Relaxed structures from a DFT study of these cases:
- Mo in place of one Al atom in the top plane of the Al/Sc-terminated Al3Sc(111) surface
- Mo in place of one Al atom 2.5 Å below the Al/Sc-terminated Al3Sc(111) surface
- Mo in place of one Al atom 4.9 Å below the Al/Sc-terminated Al3Sc(111) surface

They can include metastable forms, forms that only their symmetry keeps from distorting, and reference structures, such as a clean host or a free molecule. Many lattices were held, and may come from another functional. Learned potentials proposed many of the starting structures, and made any amorphous part.

A slab (53 Al, 1 Mo and 18 Sc atoms), relaxed in rev-vdW-DF2 with the first 24 atoms held:
72
Lattice="10.0212 0 0 -5.0106 8.6786 0 0 0 25.3" pbc="T T F"
Sc 3.34 0 5.5
Al 8.351 0 5.5
Al 0.835 1.446 5.5
Al 5.846 1.446 5.5
Sc -1.67 2.893 5.5
Al 3.34 2.893 5.5
Al 0.835 4.339 5.5
Al 5.846 4.339 5.5
Al -1.67 5.786 5.5
Sc 3.34 5.786 5.5
Al -4.176 7.232 5.5
Al 0.835 7.232 5.5
Al 1.67 0 7.862
Sc 6.681 0 7.862
Al -0.835 1.446 7.862
Al 4.176 1.446 7.862
Sc 1.67 2.893 7.862
Al 6.681 2.893 7.862
Al -0.835 4.339 7.862
Al 4.175 4.339 7.862
Sc -3.34 5.786 7.862
Al 1.67 5.786 7.862
Al -0.835 7.232 7.862
Al 4.175 7.232 7.862
Sc -0.001 0.002 10.245
Al 5.014 0.002 10.244
Al 2.503 1.449 10.242
Al 7.515 1.445 10.238
Al 0.004 2.894 10.234
Sc 5.013 2.893 10.245
Al -2.507 4.343 10.234
Al 2.503 4.337 10.24
Sc 0.002 5.788 10.241
Al 5.014 5.785 10.242
Al -2.506 7.229 10.24
Al 2.506 7.236 10.244
Al 8.362 0.005 12.62
Al 0.828 1.436 12.623
Al 5.845 1.458 12.62
Sc -1.662 2.907 12.603
Al 3.334 2.886 12.614
Al 0.841 4.339 12.606
Al 5.841 4.328 12.624
Al -1.673 5.79 12.606
Sc 3.344 5.776 12.615
Al 0.838 7.236 12.611
Al 5.844 7.223 12.614
Sc -1.68 8.676 12.615
Sc 6.681 0 14.965
Al 4.14 1.417 15.011
Sc 1.656 2.892 14.963
Al -0.841 4.328 14.988
Al 4.174 4.33 15.019
Sc -3.333 5.773 14.963
Al 1.711 5.766 15.021
Al 4.169 7.187 15.01
Al -0.872 7.258 15.021
Al -3.347 8.672 15.018
Al 9.129 1.472 15.051
Al 6.732 2.856 15.051
Mo 7.48 1.383 17.264
Sc 5.028 2.844 17.334
Sc -0.014 5.761 17.295
Sc 4.961 8.669 17.334
Al -0.132 2.843 17.416
Al 7.539 4.199 17.417
Al 2.496 1.4 17.463
Al 2.493 4.368 17.499
Al 4.976 5.754 17.462
Al -2.473 7.235 17.5
Al 2.493 7.247 17.459
Al 0.021 8.675 17.461

A slab (53 Al, 1 Mo and 18 Sc atoms), relaxed in rev-vdW-DF2 with the first 24 atoms held:
72
Lattice="10.0212 0 0 -5.0106 8.6786 0 0 0 25.3" pbc="T T F"
Sc 3.34 0 5.5
Al 8.351 0 5.5
Al 0.835 1.446 5.5
Al 5.846 1.446 5.5
Sc -1.67 2.893 5.5
Al 3.34 2.893 5.5
Al 0.835 4.339 5.5
Al 5.846 4.339 5.5
Al -1.67 5.786 5.5
Sc 3.34 5.786 5.5
Al -4.176 7.232 5.5
Al 0.835 7.232 5.5
Al 1.67 0 7.862
Sc 6.681 0 7.862
Al -0.835 1.446 7.862
Al 4.176 1.446 7.862
Sc 1.67 2.893 7.862
Al 6.681 2.893 7.862
Al -0.835 4.339 7.862
Al 4.175 4.339 7.862
Sc -3.34 5.786 7.862
Al 1.67 5.786 7.862
Al -0.835 7.232 7.862
Al 4.175 7.232 7.862
Al 5.015 0.002 10.234
Al 2.504 1.448 10.23
Al 7.516 1.447 10.234
Sc 5.005 2.897 10.244
Al 2.499 4.34 10.238
Sc 0.002 5.79 10.241
Al 5.013 5.785 10.231
Al -2.501 7.227 10.238
Al 2.505 7.237 10.234
Sc -5.004 8.675 10.244
Al 0.011 2.9 10.252
Al -2.505 4.353 10.253
Al 0.83 1.429 12.614
Al 5.838 1.435 12.616
Al 3.312 2.896 12.6
Sc 8.344 2.88 12.619
Al 5.833 4.326 12.615
Sc 3.341 5.781 12.608
Al -4.159 7.209 12.601
Al 0.832 7.227 12.604
Sc -1.675 8.677 12.608
Al 3.335 8.667 12.616
Al 0.78 4.357 12.684
Al -1.627 5.747 12.685
Sc 1.656 8.654 14.942
Al 4.151 1.389 15.007
Al -0.865 1.504 15.028
Sc 1.663 2.866 14.974
Al 6.746 2.895 15.028
Mo -0.846 4.321 15.025
Al 4.143 4.345 15.019
Al 1.606 5.743 14.987
Sc 6.661 5.766 14.974
Al -0.84 7.155 14.987
Al 4.138 7.181 15.007
Al -3.319 8.654 15.019
Sc 4.976 2.85 17.289
Sc -0.03 5.733 17.311
Sc 4.991 8.627 17.289
Al -0.068 2.839 17.384
Al 7.504 4.253 17.384
Al 2.517 7.153 17.433
Al -0.074 8.649 17.432
Al 2.47 1.408 17.519
Al 7.489 1.399 17.472
Al 4.996 5.736 17.519
Al 2.526 4.325 17.571
Al -2.528 7.243 17.572

A slab (53 Al, 1 Mo and 18 Sc atoms), relaxed in rev-vdW-DF2 with the first 24 atoms held:
72
Lattice="10.0212 0 0 -5.0106 8.6786 0 0 0 25.3" pbc="T T F"
Sc 3.34 0 5.5
Al 8.351 0 5.5
Al 0.835 1.446 5.5
Al 5.846 1.446 5.5
Sc -1.67 2.893 5.5
Al 3.34 2.893 5.5
Al 0.835 4.339 5.5
Al 5.846 4.339 5.5
Al -1.67 5.786 5.5
Sc 3.34 5.786 5.5
Al -4.176 7.232 5.5
Al 0.835 7.232 5.5
Al 1.67 0 7.862
Sc 6.681 0 7.862
Al -0.835 1.446 7.862
Al 4.176 1.446 7.862
Sc 1.67 2.893 7.862
Al 6.681 2.893 7.862
Al -0.835 4.339 7.862
Al 4.175 4.339 7.862
Sc -3.34 5.786 7.862
Al 1.67 5.786 7.862
Al -0.835 7.232 7.862
Al 4.175 7.232 7.862
Al 7.511 1.425 10.237
Al -0.022 2.896 10.225
Sc 4.997 2.869 10.233
Al 2.489 4.324 10.237
Sc 0.001 5.782 10.237
Al -2.507 7.229 10.23
Al 2.519 7.215 10.226
Sc 5.006 8.677 10.237
Al 2.488 1.451 10.255
Al 7.458 4.356 10.314
Al 5.054 5.744 10.315
Al 0.012 8.666 10.255
Al 0.826 1.403 12.618
Al 5.814 1.505 12.637
Al 3.407 2.895 12.637
Sc 8.358 2.854 12.622
Al 0.819 4.315 12.616
Mo 5.835 4.322 12.622
Al -1.769 5.735 12.593
Sc 3.303 5.772 12.622
Al 5.851 7.121 12.593
Al 0.802 7.202 12.618
Sc -1.682 8.659 12.613
Al 3.327 8.653 12.615
Al 6.629 2.876 14.932
Al 4.187 4.286 14.933
Al 4.123 1.356 15.038
Al 9.118 1.446 15.045
Sc 1.643 2.841 14.963
Al -0.864 4.259 15.034
Al 1.703 5.727 15.045
Sc 6.656 5.743 14.977
Al -0.866 7.199 14.993
Al 4.12 7.167 15.034
Al -3.354 8.635 14.993
Sc 1.638 8.63 14.963
Sc 4.972 2.826 17.304
Sc -0.031 5.725 17.295
Sc 4.973 8.621 17.295
Al 2.469 1.367 17.501
Al 7.5 1.412 17.528
Al -0.038 2.835 17.523
Al 2.484 4.308 17.528
Al 7.494 4.25 17.48
Al 4.944 5.722 17.48
Al -2.536 7.18 17.522
Al 2.474 7.171 17.524
Al -0.052 8.607 17.499
